Relaxed crystal structures

CuRhSnS4 (Imma), relaxed in r2SCAN:
{"group": "Imma", "cell": {"a": 7.208, "b": 7.174, "c": 10.111}, "sites": [["Rh", "4a", 0, 0, 0], ["Sn", "4d", 0.25, 0.25, 0.75], ["Cu", "4e", 0, 0.25, 0.3807], ["S", "8h", 0, 0.0014, 0.2363], ["S", "8i", 0.2236, 0.25, -0.0002]]}

TiCuSn (P63mc), relaxed in r2SCAN:
{"group": "P6_3mc", "cell": {"a": 4.367, "c": 6.1}, "sites": [["Ti", "2a", 0, 0, 0], ["Cu", "2b", "1/3", "2/3", 0.7996], ["Sn", "2b", "1/3", "2/3", 0.2433]]}

Ti2IrCuSn2 (I-42d), relaxed in r2SCAN:
{"group": "I-42d", "cell": {"a": 6.096, "c": 12.158}, "sites": [["Cu", "4a", 0, 0, 0], ["Ir", "4b", 0, 0, 0.5], ["Sn", "8d", 0.2358, 0.25, 0.125], ["Ti", "8d", 0.7375, 0.25, 0.125]]}

ZrIrCuSn (F-43m), relaxed in r2SCANh:
{"group": "F-43m", "cell": {"a": 6.453}, "sites": [["Sn", "4a", 0, 0, 0], ["Zr", "4b", 0.5, 0.5, 0.5], ["Ir", "4c", 0.25, 0.25, 0.25], ["Cu", "4d", 0.75, 0.75, 0.75]]}

ZrIrCuSn (F-43m), relaxed in r2SCAN:
{"group": "F-43m", "cell": {"a": 6.468}, "sites": [["Sn", "4a", 0, 0, 0], ["Zr", "4b", 0.5, 0.5, 0.5], ["Ir", "4c", 0.25, 0.25, 0.25], ["Cu", "4d", 0.75, 0.75, 0.75]]}

TiCoCuSn (F-43m), relaxed in r2SCAN:
{"group": "F-43m", "cell": {"a": 6.112}, "sites": [["Sn", "4a", 0, 0, 0], ["Ti", "4b", 0.5, 0.5, 0.5], ["Co", "4c", 0.25, 0.25, 0.25], ["Cu", "4d", 0.75, 0.75, 0.75]]}

Hf3Cu3Sn3Sb (R3c), relaxed in r2SCAN:
{"group": "R3c", "cell": {"a": 12.962, "c": 7.911}, "sites": [["Hf", "18b", 0.8289, 0.0416, 0.4167], ["Cu", "18b", 0.4991, 0.8732, 0.7488], ["Sn", "18b", 0.8904, 0.2804, 0.6087], ["Sb", "6a", 0, 0, 0.1694]]}

Nb3Ru2CuSn3 (Imm2), relaxed in r2SCAN:
{"group": "Imm2", "cell": {"a": 4.345, "b": 13.03, "c": 6.154}, "sites": [["Cu", "2a", 0, 0, 0], ["Ru", "4d", 0, 0.3352, -0.0031], ["Sn", "2b", 0, 0.5, 0.2612], ["Sn", "4d", 0, 0.165, 0.2427], ["Nb", "2b", 0, 0.5, 0.7613], ["Nb", "4d", 0, 0.171, 0.7437]]}

Nb3Ru2CuSn3 (Cc), relaxed in r2SCAN:
{"group": "Cc", "cell": {"a": 7.524, "b": 13.045, "c": 7.528, "beta": 109.46}, "sites": [["Cu", "4a", 0, 0.9183, 0], ["Ru", "4a", 0.0007, 0.2479, -0.0019], ["Ru", "4a", -0.0035, 0.5835, -0.002], ["Sn", "4a", 0.3691, 0.9149, 0.1209], ["Sn", "4a", 0.3785, 0.2543, 0.1209], ["Sn", "4a", 0.3766, 0.5804, 0.1307], ["Nb", "4a", 0.6151, 0.9167, 0.8715], ["Nb", "4a", 0.629, 0.2461, 0.8714], ["Nb", "4a", 0.6309, 0.5866, 0.8804]]}

Ta3Ru2CuSn3 (Cc), relaxed in r2SCAN:
{"group": "Cc", "cell": {"a": 7.513, "b": 13.028, "c": 7.515, "beta": 109.43}, "sites": [["Cu", "4a", 0, 0.9184, 0], ["Ru", "4a", 0.0005, 0.248, -0.0019], ["Ru", "4a", -0.0032, 0.5835, -0.002], ["Sn", "4a", 0.3689, 0.915, 0.1209], ["Sn", "4a", 0.3783, 0.2543, 0.1206], ["Sn", "4a", 0.3767, 0.5804, 0.1307], ["Ta", "4a", 0.6149, 0.9167, 0.8713], ["Ta", "4a", 0.6287, 0.246, 0.8712], ["Ta", "4a", 0.6305, 0.5863, 0.88]]}

Nb3Os2CuSn3 (Cc), relaxed in r2SCAN:
{"group": "Cc", "cell": {"a": 7.561, "b": 13.107, "c": 7.568, "beta": 109.47}, "sites": [["Cu", "4a", 0, 0.9185, 0], ["Os", "4a", 0.001, 0.2476, -0.0022], ["Os", "4a", -0.0038, 0.5834, -0.0024], ["Sn", "4a", 0.3677, 0.9147, 0.1201], ["Sn", "4a", 0.3794, 0.255, 0.12], ["Sn", "4a", 0.3773, 0.58, 0.1318], ["Nb", "4a", 0.6151, 0.9168, 0.8711], ["Nb", "4a", 0.6292, 0.2458, 0.8709], ["Nb", "4a", 0.6303, 0.5863, 0.8801]]}

Nb3Os2CuSn3 (P-62m), relaxed in r2SCAN:
{"group": "P-62m", "cell": {"a": 7.671, "c": 3.048}, "sites": [["Nb", "3g", 0.6246, 0, 0.5], ["Sn", "3f", 0.2876, 0, 0], ["Os", "2c", "1/3", "2/3", 0], ["Cu", "1b", 0, 0, 0.5]]}

Nb3Os2CuSn3 (Imm2), relaxed in r2SCAN:
{"group": "Imm2", "cell": {"a": 4.369, "b": 13.085, "c": 6.186}, "sites": [["Cu", "2a", 0, 0, 0], ["Os", "4d", 0, 0.3353, -0.0037], ["Sn", "2b", 0, 0.5, 0.2629], ["Sn", "4d", 0, 0.1646, 0.2416], ["Nb", "2b", 0, 0.5, 0.7605], ["Nb", "4d", 0, 0.1709, 0.7434]]}
